Relaxed structures: Pm-3m HfRu(110) on C2/m TaSb2(001)

4 cells of HfRu(110) on 3 of TaSb2(001), with [1-1-1] along [110]; the film is strained by −1.2% and −2.6% in the plane and +1.5% along its normal. The learned potential PET-MAD placed the film on the substrate, for up to three pairs of terminations. DFT then relaxed up to 6 Å on each side of the interface, with the rest of the substrate held and the rest of the film rigid, and the same atoms of each slab alone.

The interface (24 Hf, 24 Ru, 24 Sb and 12 Ta atoms), relaxed in r2SCAN+rVV10:
84
Lattice="-1.8359 5.1224 0 -9.1796 -5.1224 0 0 0 40.32" pbc="T T F"
Sb -9.178 0.469 6.99
Sb -5.507 0.469 6.99
Sb -1.835 0.469 6.99
Sb -9.18 -2.49 7.649
Sb -5.508 -2.49 7.649
Sb -3.672 2.632 7.649
Ta -7.342 -3.47 9.668
Ta -5.506 1.653 9.668
Ta -1.834 1.653 9.668
Sb -7.342 -0.55 10.182
Sb -3.67 -0.55 10.182
Sb -1.834 4.572 10.182
Sb -9.18 -2.777 11.817
Sb -5.508 -2.777 11.817
Sb -3.672 2.345 11.817
Ta -9.18 0.152 12.377
Ta -5.508 0.152 12.377
Ta -1.836 0.152 12.377
Sb -7.344 -0.739 14.359
Sb -3.672 -0.739 14.359
Sb -1.836 4.383 14.359
Sb -7.344 -3.483 14.858
Sb -5.508 1.639 14.858
Sb -1.836 1.639 14.858
Ta -3.695 0.781 16.825
Ta -9.163 -4.377 16.878
Ta -7.331 0.719 16.864
Sb -5.494 -1.487 17.221
Sb -3.678 3.715 17.232
Sb -9.186 -1.439 17.483
Sb -1.956 1.559 19.002
Sb -5.491 1.459 19.071
Sb -7.293 -3.803 19.176
Ta -3.698 -0.789 19.274
Ta -7.08 -0.906 19.473
Ta -2.141 4.459 19.552
Hf -9.931 -2.284 21.625
Hf -4.478 -2.25 21.63
Ru -7.245 -2.25 21.747
Ru -5.412 0.291 21.672
Hf -2.631 0.373 21.684
Ru -3.531 2.947 21.745
Hf -8.193 0.302 21.785
Ru -9.04 -4.824 21.859
Hf -6.301 -0.964 24.012
Ru -3.58 -0.953 23.996
Ru -7.232 1.595 24.035
Hf -4.492 1.605 23.971
Ru -1.723 1.6 24.034
Hf -2.646 4.135 23.997
Hf -8.158 -3.517 24.064
Ru -9.059 -0.972 24.067
Ru -9.074 -4.808 26.345
Hf -9.997 -2.244 26.348
Ru -7.23 -2.246 26.344
Hf -4.476 -2.246 26.332
Hf -8.146 0.314 26.348
Ru -5.393 0.315 26.332
Hf -2.648 0.318 26.324
Ru -3.574 2.877 26.332
Hf -8.154 -3.527 28.643
Ru -9.072 -0.965 28.643
Hf -6.318 -0.965 28.643
Ru -3.564 -0.965 28.643
Ru -7.236 1.596 28.643
Hf -4.482 1.596 28.643
Ru -1.728 1.596 28.643
Hf -2.646 4.157 28.643
Ru -9.07 -4.81 30.954
Hf -9.986 -2.245 31.005
Ru -7.234 -2.249 30.954
Hf -4.478 -2.245 31.005
Hf -8.15 0.316 31.005
Ru -5.398 0.313 30.954
Hf -2.643 0.316 31.005
Ru -3.563 2.874 30.954
Ru -9.066 -0.968 33.102
Ru -3.559 -0.968 33.102
Ru -7.23 1.593 33.102
Ru -1.723 1.593 33.102
Hf -8.15 -3.524 33.353
Hf -6.314 -0.963 33.353
Hf -4.478 1.598 33.353
Hf -2.643 4.16 33.353

The slab of C2/m TaSb2(001) alone (24 Sb and 12 Ta atoms), relaxed in r2SCAN+rVV10:
36
Lattice="-1.8359 5.1224 0 -9.1796 -5.1224 0 0 0 25.6" pbc="T T F"
Sb -9.178 0.469 6.667
Sb -5.507 0.469 6.667
Sb -1.835 0.469 6.667
Sb -9.18 -2.49 7.326
Sb -5.508 -2.49 7.326
Sb -3.672 2.632 7.326
Ta -7.342 -3.47 9.344
Ta -5.506 1.653 9.344
Ta -1.834 1.653 9.344
Sb -7.342 -0.55 9.858
Sb -3.67 -0.55 9.858
Sb -1.834 4.572 9.858
Sb -9.18 -2.777 11.493
Sb -5.508 -2.777 11.493
Sb -3.672 2.345 11.493
Ta -9.18 0.152 12.053
Ta -5.508 0.152 12.053
Ta -1.836 0.152 12.053
Sb -7.344 -0.739 14.036
Sb -3.672 -0.739 14.036
Sb -1.836 4.383 14.036
Sb -7.344 -3.483 14.535
Sb -5.508 1.639 14.535
Sb -1.836 1.639 14.535
Ta -9.181 -4.387 16.574
Ta -7.345 0.736 16.574
Ta -3.673 0.736 16.574
Sb -9.179 -1.476 17.015
Sb -5.507 -1.476 17.015
Sb -3.671 3.647 17.015
Ta -7.342 -0.574 18.909
Ta -3.671 -0.573 18.909
Ta -1.834 4.549 18.909
Sb -7.34 -3.572 19.009
Sb -5.505 1.551 19.008
Sb -1.833 1.55 19.008

The strained slab of Pm-3m HfRu(110) alone (24 Hf and 24 Ru atoms), relaxed in r2SCAN+rVV10:
48
Lattice="-1.8359 5.1224 0 -9.1796 -5.1224 0 0 0 25.6" pbc="T T F"
Hf -9.966 -2.27 6.983
Hf -4.458 -2.269 6.983
Hf -8.13 0.292 6.983
Hf -2.622 0.292 6.983
Ru -9.047 -4.831 7.191
Ru -7.211 -2.27 7.191
Ru -5.376 0.291 7.191
Ru -3.54 2.853 7.191
Hf -8.13 -3.55 9.314
Hf -6.294 -0.989 9.314
Hf -4.458 1.572 9.314
Hf -2.622 4.133 9.314
Ru -9.048 -0.989 9.358
Ru -3.54 -0.989 9.358
Ru -7.212 1.572 9.358
Ru -1.704 1.572 9.358
Hf -9.966 -2.27 11.647
Hf -4.458 -2.269 11.647
Hf -8.13 0.292 11.647
Hf -2.622 0.292 11.647
Ru -9.048 -4.831 11.666
Ru -7.212 -2.27 11.666
Ru -5.376 0.292 11.666
Ru -3.54 2.853 11.666
Hf -8.13 -3.55 13.955
Ru -9.048 -0.989 13.955
Hf -6.294 -0.989 13.955
Ru -3.54 -0.989 13.955
Ru -7.212 1.572 13.955
Hf -4.458 1.572 13.955
Ru -1.704 1.572 13.955
Hf -2.622 4.133 13.955
Ru -9.046 -4.833 16.265
Hf -9.962 -2.269 16.316
Ru -7.211 -2.272 16.265
Hf -4.455 -2.269 16.316
Hf -8.127 0.293 16.316
Ru -5.375 0.289 16.265
Hf -2.619 0.293 16.316
Ru -3.539 2.85 16.265
Ru -9.043 -0.991 18.414
Ru -3.535 -0.991 18.414
Ru -7.207 1.57 18.414
Ru -1.699 1.57 18.414
Hf -8.127 -3.548 18.665
Hf -6.291 -0.986 18.665
Hf -4.455 1.575 18.665
Hf -2.619 4.136 18.665

The interface (24 Hf, 24 Ru, 24 Sb and 12 Ta atoms), relaxed in r2SCAN+rVV10:
84
Lattice="-1.8359 5.1224 0 -9.1796 -5.1224 0 0 0 40.96" pbc="T T F"
Sb -9.178 -3.82 6.724
Sb -7.342 1.303 6.724
Sb -3.671 1.303 6.724
Ta -7.344 -3.473 8.782
Ta -5.508 1.649 8.782
Ta -1.837 1.649 8.782
Sb -7.344 -0.626 9.061
Sb -3.672 -0.626 9.061
Sb -1.837 4.496 9.061
Sb -9.18 -2.745 10.85
Sb -5.508 -2.745 10.85
Sb -3.672 2.377 10.85
Ta -9.18 0.149 11.303
Ta -5.508 0.149 11.303
Ta -1.836 0.149 11.303
Sb -7.344 -0.739 13.301
Sb -3.672 -0.739 13.301
Sb -1.836 4.383 13.301
Sb -7.344 -3.483 13.8
Sb -5.508 1.639 13.8
Sb -1.836 1.639 13.8
Ta -9.185 -4.389 15.8
Ta -7.366 0.736 15.785
Ta -3.634 0.721 15.818
Sb -9.229 -1.467 16.276
Sb -5.503 -1.442 16.309
Sb -3.612 3.663 16.372
Sb -7.35 -3.687 17.93
Sb -5.51 1.555 17.919
Sb -1.794 1.419 18.012
Ta -7.401 -0.729 18.33
Ta -3.661 -0.691 18.428
Ta -1.736 4.304 18.571
Sb -8.924 -2.005 20.273
Sb -5.667 -0.327 20.372
Sb -3.734 3.772 20.518
Hf -9.184 0.094 22.512
Hf -3.666 0.09 22.495
Hf -1.774 2.58 22.507
Hf -5.453 -2.536 22.611
Ru -0.903 0.025 22.712
Ru -8.205 -2.522 22.75
Ru -6.45 0.063 22.811
Ru -4.564 2.643 22.765
Hf -9.158 -3.797 24.919
Ru -10.071 -1.23 24.919
Hf -7.335 -1.232 24.947
Ru -4.564 -1.242 24.943
Ru -8.245 1.333 24.947
Hf -5.471 1.315 24.949
Ru -2.725 1.325 24.921
Hf -3.642 3.892 24.899
Hf -5.484 -2.515 27.246
Hf -9.16 0.046 27.247
Hf -3.64 0.041 27.242
Hf -1.814 2.608 27.234
Ru -8.242 -2.517 27.259
Ru -6.402 0.045 27.265
Ru -0.894 0.046 27.254
Ru -4.56 2.604 27.26
Hf -9.155 -3.797 29.554
Ru -10.072 -1.235 29.554
Hf -7.319 -1.235 29.554
Ru -4.565 -1.235 29.554
Ru -8.236 1.326 29.554
Hf -5.483 1.326 29.554
Ru -2.729 1.326 29.554
Hf -3.647 3.887 29.554
Ru -8.235 -2.519 31.864
Hf -5.479 -2.515 31.915
Hf -9.151 0.046 31.915
Ru -6.399 0.043 31.864
Hf -3.643 0.046 31.915
Ru -0.891 0.043 31.864
Ru -4.563 2.604 31.864
Hf -1.807 2.607 31.915
Ru -10.067 -1.238 34.013
Ru -4.559 -1.238 34.013
Ru -8.231 1.323 34.013
Ru -2.723 1.323 34.013
Hf -9.151 -3.794 34.263
Hf -7.315 -1.233 34.263
Hf -5.479 1.328 34.263
Hf -3.643 3.889 34.263

The slab of C2/m TaSb2(001) alone (24 Sb and 12 Ta atoms), relaxed in r2SCAN+rVV10:
36
Lattice="-1.8359 5.1224 0 -9.1796 -5.1224 0 0 0 26.88" pbc="T T F"
Sb -9.178 -3.82 6.623
Sb -7.342 1.303 6.623
Sb -3.671 1.303 6.623
Ta -7.344 -3.473 8.681
Ta -5.508 1.649 8.681
Ta -1.837 1.649 8.681
Sb -7.344 -0.626 8.959
Sb -3.672 -0.626 8.959
Sb -1.837 4.496 8.959
Sb -9.18 -2.745 10.748
Sb -5.508 -2.745 10.748
Sb -3.672 2.377 10.748
Ta -9.18 0.149 11.202
Ta -5.508 0.149 11.202
Ta -1.836 0.149 11.202
Sb -7.344 -0.739 13.2
Sb -3.672 -0.739 13.2
Sb -1.836 4.383 13.2
Sb -7.344 -3.483 13.699
Sb -5.508 1.639 13.699
Sb -1.836 1.639 13.699
Ta -9.165 -4.386 15.687
Ta -7.34 0.732 15.706
Ta -3.693 0.693 15.758
Sb -9.179 -1.45 16.084
Sb -5.537 -1.461 16.225
Sb -3.655 3.65 16.216
Sb -7.348 -3.662 17.843
Sb -5.529 1.543 17.938
Sb -1.804 1.506 17.878
Ta -7.476 -0.775 18.282
Ta -3.652 -0.699 18.298
Ta -1.705 4.338 18.273
Sb -9.202 -1.904 20.163
Sb -5.632 -0.291 20.246
Sb -1.679 -0.274 20.263

The interface (24 Hf, 24 Ru, 24 Sb and 12 Ta atoms), relaxed in r2SCAN+rVV10:
84
Lattice="-1.8359 5.1224 0 -9.1796 -5.1224 0 0 0 40.32" pbc="T T F"
Ta -9.179 -2.664 7.234
Ta -5.507 -2.664 7.234
Sb -9.181 0.314 7.206
Sb -5.509 0.314 7.206
Sb -1.837 0.314 7.206
Ta -3.672 2.458 7.234
Sb -7.344 -1.826 9.158
Sb -3.672 -1.826 9.158
Sb -1.836 3.296 9.158
Ta -9.18 -4.072 9.6
Ta -7.344 1.05 9.6
Ta -3.672 1.05 9.6
Sb -9.18 0.161 11.607
Sb -5.508 0.161 11.607
Sb -1.836 0.161 11.607
Sb -9.18 -2.583 12.106
Sb -5.508 -2.583 12.106
Sb -3.672 2.539 12.106
Ta -7.344 -3.474 14.088
Ta -5.508 1.648 14.088
Ta -1.836 1.648 14.088
Sb -7.341 -0.528 14.635
Sb -3.629 -0.528 14.629
Sb -1.873 4.609 14.661
Sb -5.479 -2.768 16.226
Sb -9.202 -2.697 16.215
Sb -3.66 2.386 16.241
Ta -5.423 0.143 16.741
Ta -9.233 0.272 16.762
Ta -1.843 0.225 16.896
Sb -7.397 -0.719 18.56
Sb -3.621 -0.808 18.905
Sb -1.768 4.59 18.937
Sb -5.485 1.368 19.191
Sb -1.884 1.903 19.165
Sb -7.261 -3.449 19.386
Hf -7.34 0.077 21.45
Hf -9.231 -2.425 21.468
Hf -1.834 0.075 21.505
Ru -10.134 0.074 21.558
Ru -4.59 0.172 21.597
Hf -5.598 2.759 21.592
Ru -6.489 -2.495 21.716
Ru -2.824 2.671 21.67
Hf -3.68 1.421 23.848
Ru -0.926 1.402 23.85
Hf -7.361 -3.712 23.855
Ru -8.281 -1.142 23.855
Hf -5.537 -1.12 23.87
Ru -2.772 -1.134 23.862
Ru -6.431 1.423 23.874
Hf -1.84 3.971 23.852
Hf -9.189 -2.42 26.172
Ru -6.436 -2.416 26.178
Ru -10.107 0.143 26.182
Hf -7.357 0.145 26.178
Ru -4.596 0.146 26.183
Hf -1.843 0.147 26.176
Hf -5.515 2.705 26.178
Ru -2.762 2.708 26.176
Hf -7.35 -3.695 28.481
Ru -8.268 -1.134 28.481
Hf -5.514 -1.134 28.481
Ru -2.76 -1.134 28.481
Ru -6.432 1.427 28.481
Hf -3.678 1.427 28.481
Ru -0.924 1.427 28.481
Hf -1.842 3.989 28.481
Hf -9.182 -2.414 30.842
Ru -6.43 -2.417 30.791
Ru -10.102 0.144 30.791
Hf -7.346 0.148 30.842
Ru -4.594 0.144 30.791
Hf -1.838 0.148 30.842
Hf -5.51 2.709 30.842
Ru -2.758 2.705 30.791
Ru -8.262 -1.137 32.94
Ru -2.754 -1.137 32.94
Ru -6.426 1.425 32.94
Ru -0.919 1.425 32.94
Hf -7.346 -3.693 33.19
Hf -5.51 -1.131 33.19
Hf -3.674 1.43 33.19
Hf -1.838 3.991 33.19

The slab of C2/m TaSb2(001) alone (24 Sb and 12 Ta atoms), relaxed in r2SCAN+rVV10:
36
Lattice="-1.8359 5.1224 0 -9.1796 -5.1224 0 0 0 25.6" pbc="T T F"
Ta -9.179 -2.664 6.699
Ta -5.507 -2.664 6.699
Sb -9.181 0.314 6.671
Sb -5.509 0.314 6.671
Sb -1.837 0.314 6.671
Ta -3.672 2.458 6.699
Sb -7.344 -1.826 8.623
Sb -3.672 -1.826 8.623
Sb -1.836 3.296 8.623
Ta -9.18 -4.072 9.064
Ta -7.344 1.05 9.064
Ta -3.672 1.05 9.064
Sb -9.18 0.161 11.071
Sb -5.508 0.161 11.071
Sb -1.836 0.161 11.071
Sb -9.18 -2.583 11.57
Sb -5.508 -2.583 11.57
Sb -3.672 2.539 11.57
Ta -7.344 -3.474 13.553
Ta -5.508 1.648 13.553
Ta -1.836 1.648 13.553
Sb -7.336 -0.543 14.092
Sb -3.664 -0.543 14.092
Sb -1.828 4.579 14.092
Sb -9.176 -2.783 15.722
Sb -5.504 -2.783 15.722
Sb -3.668 2.34 15.722
Ta -9.171 0.15 16.249
Ta -5.499 0.15 16.249
Ta -1.827 0.149 16.249
Sb -7.331 -0.862 18.182
Sb -3.659 -0.863 18.181
Sb -1.824 4.259 18.181
Sb -7.335 -3.857 18.928
Sb -5.498 1.266 18.928
Sb -1.826 1.265 18.928
